Relaxed surfaces of BiGa2S4 (P4/nnc)

Miller indices refer to the conventional cell with roughly a = 7.6 Å, c = 12.2 Å. A slab's termination, or an adsorbate's site, needn't be the most stable one. Unless it was free, the lattice is the bulk crystal's, which may come from another functional.

A (100) slab (8 Bi, 16 Ga and 32 S atoms), relaxed in r2SCAN:
56
Lattice="7.5938 0 0 0 12.1119 0 0 0 28.2953" pbc="T T F"
S 2.638 4.469 7.159
S 4.956 7.643 7.159
S 5.072 1.431 7.421
S 2.522 10.68 7.421
Ga 3.797 6.056 8.246
Ga 3.758 3.066 8.451
Ga 3.835 9.046 8.451
Ga 3.797 0 8.673
Bi 7.558 1.571 8.679
Bi 0.036 10.541 8.679
S 5.035 4.586 9.649
S 2.559 7.526 9.649
S 2.609 1.571 9.818
S 4.985 10.541 9.818
S 6.415 1.528 11.021
S 1.214 4.544 11
S 6.38 7.568 11
S 1.179 10.584 11.021
Bi 3.832 4.489 12.084
Bi 3.761 7.623 12.084
Ga 0 6.056 12.22
Ga 0 0 12.322
Ga 0.076 3.057 12.295
Ga 7.518 9.055 12.295
S 6.369 4.549 13.438
S 1.225 7.563 13.438
S 1.221 1.504 13.488
S 6.373 10.608 13.488
S 2.576 4.552 14.807
S 5.018 7.56 14.807
S 5.022 1.507 14.858
S 2.572 10.605 14.858
Ga 3.721 2.999 16
Ga 3.797 6.056 15.973
Ga 3.873 9.113 16
Ga 3.797 0 16.076
Bi 7.558 1.567 16.211
Bi 0.036 10.545 16.211
S 2.583 1.512 17.296
S 4.976 4.528 17.274
S 2.618 7.584 17.274
S 5.011 10.6 17.296
S 1.188 4.485 18.477
S 6.406 7.627 18.477
S 6.356 1.47 18.646
S 1.238 10.642 18.646
Bi 3.832 4.485 19.617
Ga 0 6.056 19.622
Bi 3.761 7.627 19.617
Ga 0.038 2.99 19.845
Ga 7.555 9.122 19.845
Ga 0 0 20.049
S 6.319 4.625 20.874
S 1.275 7.487 20.874
S 1.159 1.587 21.136
S 6.435 10.525 21.136

A (210) slab (16 Bi, 32 Ga and 64 S atoms), relaxed in r2SCAN:
112
Lattice="12.1119 0 0 0 16.9803 0 0 0 29.7423" pbc="T T F"
S 4.442 14.028 7.236
S 10.643 14.276 7.486
Bi 1.511 16.841 7.695
Bi 10.485 16.831 7.773
S 7.614 11.957 8.274
S 1.412 11.951 8.555
Ga 6.04 13.507 8.748
S 7.701 2.146 8.902
Ga 3.089 13.496 8.895
S 1.443 2.053 9.006
Ga 8.974 13.494 9.069
Ga 12.093 13.578 9.171
S 7.523 15.223 9.429
S 1.564 15.2 9.674
S 4.54 0.054 10.029
S 10.574 16.949 10.323
Ga 6.077 1.807 10.438
S 4.594 13.011 10.548
Ga 3.13 1.725 10.735
Ga 9.002 1.802 10.655
S 4.457 7.426 10.651
S 10.532 13.11 10.715
Ga 0.006 1.662 10.81
S 10.679 7.438 10.786
S 4.552 3.392 10.913
Bi 10.541 10.145 10.919
Bi 1.576 10.191 10.92
S 10.634 3.303 11.194
S 7.589 5.208 11.597
S 1.486 5.196 11.871
Ga 6.043 6.761 12.106
S 7.477 1.181 12.242
Bi 4.489 15.271 12.175
Bi 7.607 15.379 12.194
S 1.583 1.164 12.323
Ga 9.03 6.719 12.313
Ga 3.089 6.818 12.278
S 1.506 12.331 12.405
S 7.583 12.446 12.384
Ga 0.006 6.815 12.465
S 7.561 8.428 12.836
S 1.539 8.435 13.025
S 4.543 10.258 13.441
S 10.571 10.235 13.519
S 4.602 6.209 13.905
S 4.531 0.554 14.047
S 10.546 6.273 14.012
Ga 6.053 11.889 13.992
S 10.626 0.563 14.095
Bi 1.575 3.545 14.148
Ga 3.077 11.853 14.115
Ga 12.11 11.871 14.122
Ga 9.037 11.955 14.051
Bi 10.545 3.469 14.154
S 4.547 13.535 14.534
S 10.618 13.499 14.61
S 7.55 15.367 15.132
S 1.509 15.332 15.209
Ga 2.979 0.033 15.627
Ga 6.057 0.015 15.62
Bi 4.481 8.341 15.594
Bi 7.623 8.417 15.588
S 7.542 11.323 15.647
S 7.621 5.613 15.73
S 1.525 11.332 15.695
Ga 9.131 16.911 15.691
S 1.454 5.677 15.837
Ga 0.003 16.977 15.75
S 7.597 1.651 16.223
S 1.513 1.628 16.301
S 4.517 3.452 16.717
S 10.607 3.458 16.906
Ga 6.05 5.071 17.277
S 4.55 16.535 17.338
Ga 9.138 5.167 17.429
S 4.473 10.723 17.42
S 10.585 16.421 17.359
Ga 2.967 5.068 17.464
S 10.691 10.705 17.5
Bi 10.561 13.487 17.548
Ga 0.013 5.126 17.636
Bi 1.567 13.596 17.567
S 4.57 6.69 17.871
S 10.579 6.678 18.145
S 7.534 8.583 18.548
Bi 4.48 1.695 18.822
Bi 7.627 1.741 18.823
S 1.504 8.495 18.829
Ga 6.05 10.225 18.932
S 7.489 4.448 18.957
Ga 2.926 10.161 19.007
S 7.636 15.757 19.028
S 1.599 4.461 19.091
Ga 9.165 10.084 19.087
S 1.462 15.855 19.194
Ga 12.091 10.079 19.304
S 7.593 11.918 19.419
S 1.516 11.832 19.713
S 4.492 13.667 20.069
S 10.645 13.644 20.314
Ga 6.074 15.289 20.571
S 4.613 9.833 20.736
Ga 9.194 15.372 20.674
S 10.467 9.741 20.841
Ga 2.967 15.37 20.847
Ga 0.015 15.36 20.995
S 4.644 16.915 21.187
S 10.554 16.909 21.469
Bi 4.545 12.026 22.047
Bi 7.682 12.035 21.969
S 7.525 14.591 22.257
S 1.614 14.838 22.506

A (110) slab (8 Bi, 16 Ga and 32 S atoms), relaxed in r2SCAN:
56
Lattice="10.7393 0 0 0 12.1119 0 0 0 25.1993" pbc="T T F"
Bi 0.008 4.489 7.763
Bi 10.731 7.623 7.763
S 2.609 1.634 8.132
S 8.13 10.478 8.132
S 8.237 4.61 8.284
S 2.502 7.502 8.284
Ga 2.76 0.018 9.706
S 6.329 1.515 9.679
S 4.41 10.597 9.679
Ga 7.979 12.093 9.706
S 9.776 1.512 9.854
Ga 2.774 2.949 9.898
Ga 7.965 9.163 9.898
S 0.963 10.6 9.854
Ga 7.98 2.929 10.019
S 4.373 4.585 9.989
S 6.366 7.527 9.989
Ga 2.759 9.183 10.019
Ga 8.06 6.05 10.114
Ga 2.68 6.062 10.114
S 0.935 4.513 10.152
S 9.804 7.599 10.152
S 2.712 1.426 11.606
S 8.028 10.686 11.606
S 8.049 4.474 11.71
S 2.69 7.638 11.71
Bi 0.063 1.564 12.429
Bi 10.676 10.548 12.429
Bi 5.306 4.492 12.771
Bi 5.433 7.62 12.771
S 8.06 1.582 13.489
S 2.679 10.53 13.489
S 2.658 4.63 13.593
S 8.081 7.482 13.593
S 4.434 1.543 15.048
S 6.305 10.569 15.048
Ga 8.049 0.006 15.085
Ga 2.69 12.106 15.085
S 0.997 1.471 15.211
Ga 8.129 3.127 15.181
Ga 2.61 8.985 15.181
S 9.743 10.64 15.211
Ga 2.596 3.107 15.301
S 6.333 4.544 15.345
S 4.407 7.568 15.345
Ga 8.143 9.005 15.301
S 9.78 4.541 15.521
Ga 2.61 6.038 15.494
Ga 8.13 6.074 15.494
S 0.96 7.571 15.521
S 7.872 1.446 16.915
S 2.868 10.666 16.915
S 2.76 4.422 17.068
S 7.979 7.69 17.068
Bi 5.362 1.567 17.437
Bi 5.378 10.545 17.437

A (101) slab (8 Bi, 16 Ga and 32 S atoms), relaxed in r2SCAN:
56
Lattice="7.5938 0 0 0 14.2956 0 0 0 27.7931" pbc="T T F"
S 5.238 3.1 7.274
S 5.088 13.339 7.589
Ga 4.592 1.109 7.917
S 2.593 5.541 8.874
S 1.367 12.606 8.881
Ga 3.927 3.698 9.012
S 1.067 8.671 9.208
S 2.816 1.667 9.26
Ga 0.553 10.675 9.731
Bi 4.022 12.178 9.707
Bi 0.044 4.869 9.98
S 6.493 1.031 10.389
S 5.026 8.131 10.396
Ga 0.122 13.417 10.637
Ga 3.801 6.222 10.694
S 5.048 4.307 10.947
S 6.536 11.506 11.067
Bi 3.882 0.47 11.509
Bi 0.031 7.616 11.463
S 1.19 3.69 12.022
S 2.605 10.723 12.03
Ga 3.817 8.789 12.238
Ga 0.041 1.689 12.26
S 2.585 6.875 12.511
S 1.334 14.103 12.465
S 6.323 6.157 13.745
S 4.999 13.281 13.732
Ga 3.861 11.299 13.849
Ga 7.529 4.271 13.944
S 5.068 9.413 14.048
S 6.391 2.289 14.061
S 2.463 1.467 15.328
S 1.212 8.695 15.282
Ga 3.756 13.881 15.533
Ga 7.573 6.78 15.555
S 1.191 4.847 15.763
S 2.607 11.879 15.771
Bi 7.509 0.804 16.284
Bi 3.766 7.954 16.33
S 4.855 4.064 16.727
S 6.342 11.263 16.846
Ga 7.59 9.347 17.099
Ga 3.675 2.153 17.156
S 4.898 0.243 17.404
S 6.364 7.439 17.397
Bi 3.752 10.701 17.813
Bi 7.369 3.392 18.086
Ga 3.244 4.894 18.062
S 0.981 13.903 18.533
S 2.73 6.899 18.585
Ga 7.464 11.872 18.781
S 2.43 2.964 18.912
S 1.204 10.029 18.919
Ga 6.799 0.165 19.876
S 6.302 2.231 20.204
S 6.153 12.47 20.519
